Relaxed structures from a DFT study of SiMe3(NMe2) adsorbed on Ru(0001), with a full layer of H in fcc hollows

They can include metastable forms and reference structures, such as a clean host or a free molecule. Learned potentials proposed many of the starting structures, and made any amorphous part.

A slab (C5H31NRu64Si), relaxed in r2SCAN+rVV10 with the first 32 atoms held:
102
Lattice="10.788 0 0 -5.394 9.3427 0 0 0 28" pbc="T T F"
Ru 0 1.557 5
Ru 2.697 1.557 5
Ru 5.394 1.557 5
Ru 8.091 1.557 5
Ru -1.349 3.893 5
Ru 1.349 3.893 5
Ru 4.045 3.893 5
Ru 6.743 3.893 5
Ru -2.697 6.229 5
Ru 0 6.229 5
Ru 2.697 6.229 5
Ru 5.394 6.229 5
Ru -4.045 8.564 5
Ru -1.349 8.564 5
Ru 1.349 8.564 5
Ru 4.045 8.564 5
Ru 1.349 0.779 7.126
Ru 4.045 0.779 7.126
Ru 6.743 0.779 7.126
Ru 9.44 0.779 7.126
Ru 0 3.114 7.126
Ru 2.697 3.114 7.126
Ru 5.394 3.114 7.126
Ru 8.091 3.114 7.126
Ru -1.349 5.45 7.126
Ru 1.349 5.45 7.126
Ru 4.045 5.45 7.126
Ru 6.743 5.45 7.126
Ru -2.697 7.786 7.126
Ru 0 7.786 7.126
Ru 2.697 7.786 7.126
Ru 5.394 7.786 7.126
Ru 0.006 1.553 9.237
Ru 2.701 1.553 9.237
Ru 5.399 1.555 9.231
Ru 8.096 1.555 9.231
Ru -1.344 3.889 9.229
Ru 1.354 3.89 9.233
Ru 4.051 3.889 9.229
Ru 6.747 3.891 9.231
Ru -2.692 6.226 9.232
Ru 0.005 6.225 9.232
Ru 2.702 6.226 9.232
Ru 5.399 6.226 9.232
Ru -4.041 8.562 9.234
Ru -1.344 8.562 9.231
Ru 1.354 8.562 9.23
Ru 4.051 8.562 9.231
Ru 4.053 0.771 11.338
Ru 6.75 0.774 11.337
Ru 9.447 0.771 11.339
Ru 0.007 3.111 11.336
Ru 2.705 3.112 11.336
Ru 5.402 3.111 11.336
Ru 8.099 3.111 11.336
Ru -1.341 5.444 11.336
Ru 1.356 5.445 11.337
Ru 4.053 5.444 11.336
Ru 6.75 5.444 11.338
Ru -2.69 7.782 11.335
Ru 0.009 7.783 11.335
Ru 2.703 7.782 11.335
Ru 5.402 7.783 11.335
Ru 1.356 0.773 11.351
H 1.358 2.338 12.356
H 4.061 2.324 12.364
H 6.753 2.33 12.373
H 9.443 2.324 12.365
H -2.686 4.666 12.377
H 0.01 4.672 12.374
H 2.708 4.672 12.374
H 5.404 4.667 12.376
H -4.035 7 12.369
H -1.329 6.993 12.362
H 1.358 7.001 12.373
H 4.046 6.993 12.362
H -2.67 9.34 12.371
H 0.009 9.336 12.377
H 2.709 9.337 12.377
H 5.385 9.339 12.371
H 2.547 2.743 14.344
H 5.169 7.819 14.279
H -2.376 7.879 14.297
H 0.186 2.748 14.354
H -0.726 1.342 14.908
H 3.457 1.336 14.897
N 1.366 1.123 14.967
C 0.169 1.938 15.094
C 2.565 1.935 15.086
C -2.483 7.987 15.379
C 5.235 7.968 15.359
H 4.312 8.45 15.688
H -2.533 6.981 15.805
H 5.27 6.979 15.824
H -1.575 8.457 15.76
Si -4.027 8.932 15.825
H 0.08 2.408 16.087
H 2.661 2.407 16.078
C -4.043 9.233 17.676
H 0.46 0.44 17.988
H 2.225 0.462 17.999
H -4.034 8.287 18.223

A slab (C5H31NRu64Si), relaxed in r2SCAN+rVV10 with the first 32 atoms held:
102
Lattice="10.788 0 0 -5.394 9.3427 0 0 0 28" pbc="T T F"
Ru 0 1.557 5
Ru 2.697 1.557 5
Ru 5.394 1.557 5
Ru 8.091 1.557 5
Ru -1.349 3.893 5
Ru 1.349 3.893 5
Ru 4.045 3.893 5
Ru 6.743 3.893 5
Ru -2.697 6.229 5
Ru 0 6.229 5
Ru 2.697 6.229 5
Ru 5.394 6.229 5
Ru -4.045 8.564 5
Ru -1.349 8.564 5
Ru 1.349 8.564 5
Ru 4.045 8.564 5
Ru 1.349 0.779 7.126
Ru 4.045 0.779 7.126
Ru 6.743 0.779 7.126
Ru 9.44 0.779 7.126
Ru 0 3.114 7.126
Ru 2.697 3.114 7.126
Ru 5.394 3.114 7.126
Ru 8.091 3.114 7.126
Ru -1.349 5.45 7.126
Ru 1.349 5.45 7.126
Ru 4.045 5.45 7.126
Ru 6.743 5.45 7.126
Ru -2.697 7.786 7.126
Ru 0 7.786 7.126
Ru 2.697 7.786 7.126
Ru 5.394 7.786 7.126
Ru 0.005 1.555 9.232
Ru 2.703 1.554 9.231
Ru 5.398 1.556 9.237
Ru 8.096 1.554 9.233
Ru -1.344 3.891 9.23
Ru 1.354 3.89 9.232
Ru 4.051 3.89 9.234
Ru 6.746 3.89 9.237
Ru -2.692 6.226 9.231
Ru 0.005 6.225 9.231
Ru 2.702 6.226 9.232
Ru 5.399 6.225 9.231
Ru -4.04 8.561 9.23
Ru -1.343 8.561 9.231
Ru 1.353 8.561 9.229
Ru 4.05 8.561 9.232
Ru 1.356 0.773 11.336
Ru 4.05 0.775 11.339
Ru 6.752 0.773 11.335
Ru 9.446 0.775 11.337
Ru 0.007 3.111 11.336
Ru 2.706 3.109 11.336
Ru 8.1 3.109 11.335
Ru -1.339 5.446 11.336
Ru 1.355 5.446 11.338
Ru 4.055 5.444 11.335
Ru 6.748 5.448 11.339
Ru -2.69 7.782 11.338
Ru 0.009 7.78 11.336
Ru 2.703 7.782 11.336
Ru 5.403 7.782 11.335
Ru 5.402 3.111 11.352
H -1.332 2.326 12.374
H 1.35 2.328 12.364
H 4.046 2.314 12.371
H 6.758 2.326 12.356
H -2.691 4.674 12.365
H 0.01 4.665 12.377
H 2.704 4.663 12.369
H 5.417 4.682 12.371
H -4.037 7 12.377
H -1.337 7.001 12.373
H 1.36 7.002 12.377
H 4.054 7.014 12.361
H -5.384 9.337 12.373
H -2.686 9.339 12.377
H 0.001 9.335 12.362
H 2.713 9.334 12.374
H 6.523 1.054 14.338
H 7.753 3.064 14.34
H 4.146 5.606 14.257
H 2.7 2.735 14.353
H 4.837 1.015 14.859
H 7.04 4.569 14.921
N 5.752 2.907 14.956
C 5.811 1.458 15.069
C 7.076 3.492 15.088
C 4.371 5.499 15.32
C 2.846 2.841 15.431
H 5.297 6.042 15.521
H 2.007 3.425 15.819
Si 4.45 3.707 15.824
H 2.785 1.846 15.878
H 3.573 5.999 15.876
H 6.144 1.123 16.065
H 7.524 3.305 16.078
C 4.765 3.614 17.671
H 5.684 4.136 17.948
H 4.854 2.58 18.014
H 3.946 4.075 18.229

A slab (C5H31NRu64Si), relaxed in r2SCAN+rVV10 with the first 32 atoms held:
102
Lattice="10.788 0 0 -5.394 9.3427 0 0 0 28" pbc="T T F"
Ru 0 1.557 5
Ru 2.697 1.557 5
Ru 5.394 1.557 5
Ru 8.091 1.557 5
Ru -1.349 3.893 5
Ru 1.349 3.893 5
Ru 4.045 3.893 5
Ru 6.743 3.893 5
Ru -2.697 6.229 5
Ru 0 6.229 5
Ru 2.697 6.229 5
Ru 5.394 6.229 5
Ru -4.045 8.564 5
Ru -1.349 8.564 5
Ru 1.349 8.564 5
Ru 4.045 8.564 5
Ru 1.349 0.779 7.126
Ru 4.045 0.779 7.126
Ru 6.743 0.779 7.126
Ru 9.44 0.779 7.126
Ru 0 3.114 7.126
Ru 2.697 3.114 7.126
Ru 5.394 3.114 7.126
Ru 8.091 3.114 7.126
Ru -1.349 5.45 7.126
Ru 1.349 5.45 7.126
Ru 4.045 5.45 7.126
Ru 6.743 5.45 7.126
Ru -2.697 7.786 7.126
Ru 0 7.786 7.126
Ru 2.697 7.786 7.126
Ru 5.394 7.786 7.126
Ru 0.005 1.554 9.234
Ru 2.7 1.554 9.237
Ru 5.399 1.555 9.229
Ru 8.096 1.555 9.232
Ru -1.344 3.89 9.232
Ru 1.354 3.889 9.232
Ru 4.051 3.89 9.231
Ru 6.748 3.89 9.231
Ru -2.693 6.226 9.229
Ru 0.005 6.226 9.232
Ru 2.703 6.225 9.23
Ru 5.399 6.225 9.231
Ru -4.041 8.563 9.237
Ru -1.344 8.562 9.233
Ru 1.354 8.562 9.232
Ru 4.051 8.561 9.231
Ru 4.055 0.773 11.335
Ru 6.749 0.775 11.336
Ru 9.449 0.773 11.336
Ru 0.009 3.109 11.335
Ru 2.703 3.112 11.339
Ru 5.403 3.11 11.336
Ru 8.098 3.11 11.337
Ru -1.342 5.446 11.336
Ru 1.357 5.446 11.336
Ru 4.053 5.446 11.338
Ru 6.751 5.444 11.336
Ru -2.688 7.78 11.335
Ru 0.007 7.782 11.337
Ru 2.705 7.78 11.335
Ru 5.399 7.782 11.339
Ru 1.356 0.775 11.352
H 1.371 2.347 12.372
H 4.053 2.339 12.363
H 6.752 2.329 12.376
H 9.444 2.325 12.368
H -2.685 4.665 12.377
H 0.009 4.678 12.363
H 2.705 4.664 12.377
H 5.405 4.665 12.373
H -1.332 6.997 12.373
H 1.359 7.002 12.372
H 4.056 7.003 12.377
H 6.744 7 12.364
H -2.68 9.334 12.356
H 0.016 9.333 12.374
H 2.698 9.335 12.363
H 5.395 9.321 12.37
H 9.449 0.229 14.348
H 3.693 0.823 14.341
H -0.013 3.171 14.251
H -2.822 8.093 14.338
H 2.895 2.292 14.905
H -4.499 7.961 14.872
N 1.703 0.559 14.957
C 2.991 1.219 15.085
C -3.549 8.459 15.073
C 0.188 3.073 15.32
C 9.592 0.336 15.425
H 1.075 3.667 15.549
H 8.723 0.869 15.82
Si 0.358 1.286 15.823
H -0.653 3.523 15.855
H 4.194 8.678 15.866
H 3.449 1.068 16.076
H -3.19 8.146 16.067
C 0.672 1.208 17.671
H 0.808 0.178 18.013
H 1.564 1.773 17.952
H -0.17 1.629 18.226

A slab (C5H31NRu64Si), relaxed in r2SCAN+rVV10 with the first 32 atoms held:
102
Lattice="10.788 0 0 -5.394 9.3427 0 0 0 28" pbc="T T F"
Ru 0 1.557 5
Ru 2.697 1.557 5
Ru 5.394 1.557 5
Ru 8.091 1.557 5
Ru -1.349 3.893 5
Ru 1.349 3.893 5
Ru 4.045 3.893 5
Ru 6.743 3.893 5
Ru -2.697 6.229 5
Ru 0 6.229 5
Ru 2.697 6.229 5
Ru 5.394 6.229 5
Ru -4.045 8.564 5
Ru -1.349 8.564 5
Ru 1.349 8.564 5
Ru 4.045 8.564 5
Ru 1.349 0.779 7.126
Ru 4.045 0.779 7.126
Ru 6.743 0.779 7.126
Ru 9.44 0.779 7.126
Ru 0 3.114 7.126
Ru 2.697 3.114 7.126
Ru 5.394 3.114 7.126
Ru 8.091 3.114 7.126
Ru -1.349 5.45 7.126
Ru 1.349 5.45 7.126
Ru 4.045 5.45 7.126
Ru 6.743 5.45 7.126
Ru -2.697 7.786 7.126
Ru 0 7.786 7.126
Ru 2.697 7.786 7.126
Ru 5.394 7.786 7.126
Ru 0.006 1.555 9.233
Ru 2.702 1.555 9.235
Ru 5.399 1.555 9.231
Ru 8.096 1.554 9.232
Ru -1.343 3.89 9.23
Ru 1.354 3.89 9.235
Ru 4.049 3.889 9.237
Ru 6.747 3.891 9.231
Ru -2.693 6.226 9.231
Ru 0.005 6.226 9.23
Ru 2.703 6.226 9.231
Ru 5.399 6.225 9.231
Ru -4.04 8.561 9.23
Ru -1.343 8.562 9.231
Ru 1.353 8.561 9.231
Ru 4.051 8.562 9.232
Ru 1.355 0.775 11.335
Ru 4.055 0.774 11.336
Ru 6.749 0.776 11.336
Ru 9.447 0.774 11.338
Ru 0.008 3.108 11.336
Ru 5.401 3.108 11.336
Ru 8.099 3.111 11.337
Ru -1.342 5.448 11.335
Ru 1.356 5.447 11.336
Ru 4.052 5.447 11.337
Ru 6.752 5.447 11.337
Ru -2.689 7.779 11.335
Ru 0.008 7.782 11.337
Ru 2.704 7.781 11.336
Ru 5.403 7.782 11.337
Ru 2.706 3.11 11.35
H -1.343 2.328 12.372
H 1.346 2.324 12.368
H 4.058 2.317 12.363
H 6.76 2.327 12.372
H -2.686 4.664 12.376
H 0.014 4.676 12.363
H 2.697 4.676 12.36
H 5.405 4.667 12.366
H -4.035 7.003 12.376
H -1.339 7.001 12.374
H 1.36 7 12.375
H 4.056 7.01 12.372
H -5.389 9.333 12.371
H -2.675 9.337 12.361
H 0.01 9.339 12.376
H 2.706 9.338 12.373
H 1.583 0.642 14.303
H 0.062 3.433 14.337
H 5.129 3.154 14.366
H 3.924 5.181 14.365
H 4.397 1.657 14.949
H 2.253 5.25 14.932
N 3.138 3.342 15.002
C 4.452 2.733 15.12
C 3.225 4.788 15.115
C 1.751 0.76 15.376
C 0.218 3.409 15.418
H 2.659 0.211 15.635
H 0.165 4.435 15.788
H 0.919 0.275 15.893
Si 1.819 2.56 15.858
H -0.62 2.86 15.857
H 4.915 2.91 16.105
H 3.591 5.116 16.102
C 2.091 2.688 17.71
H 3.017 2.192 18.015
H 2.148 3.729 18.036
H 1.271 2.217 18.258

A slab (C5H31NRu64Si), relaxed in rev-vdW-DF2 with the first 32 atoms held:
102
Lattice="10.8452 0 0 -5.4226 9.3922 0 0 0 28.1484" pbc="T T F"
Ru 0 1.565 5.027
Ru 2.711 1.565 5.027
Ru 5.423 1.565 5.027
Ru 8.134 1.565 5.027
Ru -1.356 3.914 5.027
Ru 1.356 3.914 5.027
Ru 4.066 3.914 5.027
Ru 6.779 3.914 5.027
Ru -2.711 6.262 5.027
Ru 0 6.262 5.027
Ru 2.711 6.262 5.027
Ru 5.423 6.262 5.027
Ru -4.066 8.609 5.027
Ru -1.356 8.609 5.027
Ru 1.356 8.609 5.027
Ru 4.066 8.609 5.027
Ru 1.356 0.783 7.164
Ru 4.066 0.783 7.164
Ru 6.779 0.783 7.164
Ru 9.49 0.783 7.164
Ru 0 3.131 7.164
Ru 2.711 3.131 7.164
Ru 5.423 3.131 7.164
Ru 8.134 3.131 7.164
Ru -1.356 5.479 7.164
Ru 1.356 5.479 7.164
Ru 4.066 5.479 7.164
Ru 6.779 5.479 7.164
Ru -2.711 7.827 7.164
Ru 0 7.827 7.164
Ru 2.711 7.827 7.164
Ru 5.423 7.827 7.164
Ru 0.006 1.562 9.284
Ru 2.715 1.562 9.284
Ru 5.428 1.563 9.28
Ru 8.139 1.563 9.28
Ru -1.352 3.91 9.279
Ru 1.361 3.911 9.281
Ru 4.072 3.91 9.278
Ru 6.783 3.911 9.28
Ru -2.707 6.259 9.28
Ru 0.005 6.258 9.28
Ru 2.717 6.259 9.28
Ru 5.428 6.259 9.28
Ru -4.062 8.607 9.281
Ru -1.351 8.607 9.28
Ru 1.361 8.607 9.279
Ru 4.072 8.607 9.279
Ru 1.362 0.779 11.408
Ru 4.074 0.776 11.396
Ru 6.785 0.779 11.396
Ru 9.496 0.777 11.396
Ru 0.006 3.128 11.394
Ru 2.719 3.129 11.395
Ru 5.43 3.128 11.395
Ru 8.14 3.128 11.396
Ru -1.349 5.475 11.395
Ru 1.362 5.475 11.396
Ru 4.073 5.474 11.395
Ru 6.785 5.474 11.396
Ru -2.705 7.824 11.393
Ru 0.007 7.824 11.395
Ru 2.717 7.823 11.394
Ru 5.429 7.824 11.393
H 2.732 -0.001 12.44
H 1.365 2.347 12.427
H 4.079 2.337 12.434
H 6.787 2.343 12.441
H 9.494 2.336 12.435
H -2.701 4.692 12.444
H 0.008 4.697 12.44
H 2.72 4.696 12.442
H 5.431 4.691 12.443
H -4.062 7.039 12.437
H -1.341 7.035 12.435
H 1.365 7.039 12.441
H 4.071 7.033 12.433
H 0.007 9.386 12.444
H 2.722 9.387 12.443
H 5.419 9.389 12.439
H 2.595 2.756 14.432
H 0.215 2.871 14.432
H -2.606 7.902 14.392
H 4.996 8.045 14.411
H -0.763 1.52 15.048
N 1.328 1.212 15.113
H 3.438 1.318 15.051
C 2.568 1.97 15.21
C 0.166 2.085 15.208
C -2.682 8.022 15.483
C 5.083 8.183 15.499
H -1.734 8.448 15.845
H 4.188 8.722 15.845
H -2.779 7.015 15.921
H 5.062 7.183 15.963
Si -4.17 9.055 15.961
H 2.681 2.479 16.191
H 0.1 2.602 16.19
C -4.143 9.343 17.825
H 2.198 0.469 18.14
H 0.421 0.558 18.152
H -4.188 8.387 18.369

A slab (C5H31NRu64Si), relaxed in vdW-DF2 with the first 32 atoms held:
102
Lattice="11.1785 0 0 -5.5893 9.6809 0 0 0 29.0136" pbc="T T F"
Ru 0 1.613 5.181
Ru 2.795 1.613 5.181
Ru 5.589 1.613 5.181
Ru 8.384 1.613 5.181
Ru -1.398 4.034 5.181
Ru 1.398 4.034 5.181
Ru 4.191 4.034 5.181
Ru 6.987 4.034 5.181
Ru -2.795 6.455 5.181
Ru 0 6.455 5.181
Ru 2.795 6.455 5.181
Ru 5.589 6.455 5.181
Ru -4.191 8.874 5.181
Ru -1.398 8.874 5.181
Ru 1.398 8.874 5.181
Ru 4.191 8.874 5.181
Ru 1.398 0.807 7.384
Ru 4.191 0.807 7.384
Ru 6.987 0.807 7.384
Ru 9.782 0.807 7.384
Ru 0 3.227 7.384
Ru 2.795 3.227 7.384
Ru 5.589 3.227 7.384
Ru 8.384 3.227 7.384
Ru -1.398 5.647 7.384
Ru 1.398 5.647 7.384
Ru 4.191 5.647 7.384
Ru 6.987 5.647 7.384
Ru -2.795 8.068 7.384
Ru 0 8.068 7.384
Ru 2.795 8.068 7.384
Ru 5.589 8.068 7.384
Ru 0.006 1.609 9.568
Ru 2.799 1.609 9.569
Ru 5.595 1.611 9.565
Ru 8.389 1.61 9.565
Ru -1.393 4.03 9.564
Ru 1.403 4.03 9.566
Ru 4.198 4.03 9.564
Ru 6.992 4.03 9.566
Ru -2.789 6.45 9.565
Ru 0.006 6.45 9.566
Ru 2.8 6.45 9.566
Ru 5.595 6.45 9.565
Ru -4.186 8.871 9.566
Ru -1.392 8.872 9.565
Ru 1.403 8.871 9.565
Ru 4.198 8.871 9.565
Ru 4.199 0.8 11.747
Ru 6.993 0.802 11.747
Ru 9.787 0.8 11.748
Ru 0.005 3.224 11.745
Ru 2.803 3.224 11.745
Ru 5.595 3.224 11.747
Ru 8.391 3.224 11.747
Ru -1.391 5.642 11.746
Ru 1.404 5.642 11.747
Ru 4.198 5.642 11.747
Ru 6.993 5.642 11.747
Ru -2.788 8.064 11.742
Ru 0.008 8.064 11.745
Ru 2.8 8.064 11.746
Ru 5.596 8.064 11.742
Ru 1.404 0.801 11.756
H -1.392 2.411 12.767
H 1.403 2.423 12.755
H 4.198 2.411 12.766
H 6.993 2.417 12.769
H -2.788 4.837 12.773
H 0.006 4.839 12.771
H 2.801 4.839 12.771
H 5.596 4.838 12.772
H -4.186 7.255 12.764
H -1.386 7.253 12.761
H 1.404 7.256 12.77
H 4.194 7.253 12.762
H -2.777 9.678 12.766
H 0.005 9.676 12.773
H 2.803 9.677 12.773
H 5.583 9.677 12.767
H -2.546 8.101 14.872
H 5.374 8.102 14.869
H 0.21 2.678 14.986
H 2.603 2.681 14.983
N 1.41 1.061 15.645
H -0.7 1.28 15.565
H 3.518 1.29 15.571
C 0.19 1.887 15.743
C 2.626 1.893 15.744
C -2.622 8.211 15.956
C 5.452 8.204 15.953
H -1.706 8.691 16.31
H 4.533 8.674 16.314
H -2.652 7.206 16.389
H 5.491 7.196 16.378
Si -4.177 9.16 16.456
H 0.09 2.375 16.727
H 2.72 2.385 16.726
C -4.178 9.38 18.343
H 0.524 0.244 18.682
H 2.29 0.254 18.684
H -4.173 8.411 18.851
